Relaxed crystal structures

TbB12 (Fm-3m), relaxed in r2SCAN:
{"group": "Fm-3m", "cell": {"a": 7.497}, "sites": [["Tb", "4a", 0, 0, 0], ["B", "48i", 0.5, 0.1688, 0.1688]]}

FeCoB2 (Pmc21), relaxed in PBEsol:
{"group": "Pmc2_1", "cell": {"a": 3.005, "b": 3.905, "c": 5.188}, "sites": [["Fe", "2a", 0, 0.8779, 0.177], ["Co", "2b", 0.5, 0.6274, 0.8206], ["B", "2a", 0, 0.3791, 0.0346], ["B", "2b", 0.5, 0.1322, 0.9639]]}

MnCoB2 (Pmn21), relaxed in PBEsol:
{"group": "Pmn2_1", "cell": {"a": 3.009, "b": 5.222, "c": 3.972}, "sites": [["Mn", "2a", 0, 0.0649, 0], ["Co", "2a", 0, 0.5796, 0.2522], ["B", "2a", 0, 0.2246, 0.497], ["B", "2a", 0, 0.7061, 0.7557]]}

FeCoB2 (Pmmn), relaxed in r2SCAN:
{"group": "Pmmn", "origin": 2, "cell": {"a": 2.905, "b": 2.946, "c": 7.366}, "sites": [["Fe", "2a", 0.25, 0.25, 0.8956], ["Co", "2b", 0.25, 0.75, 0.6082], ["B", "2a", 0.25, 0.25, 0.1923], ["B", "2b", 0.25, 0.75, 0.331]]}

FeCoB2 (I-4m2), relaxed in r2SCAN:
{"group": "I-4m2", "cell": {"a": 2.928, "c": 14.647}, "sites": [["Fe", "4e", 0, 0, 0.197], ["Co", "4f", 0, 0.5, 0.4454], ["B", "4e", 0, 0, 0.3456], ["B", "4f", 0, 0.5, 0.5845]]}
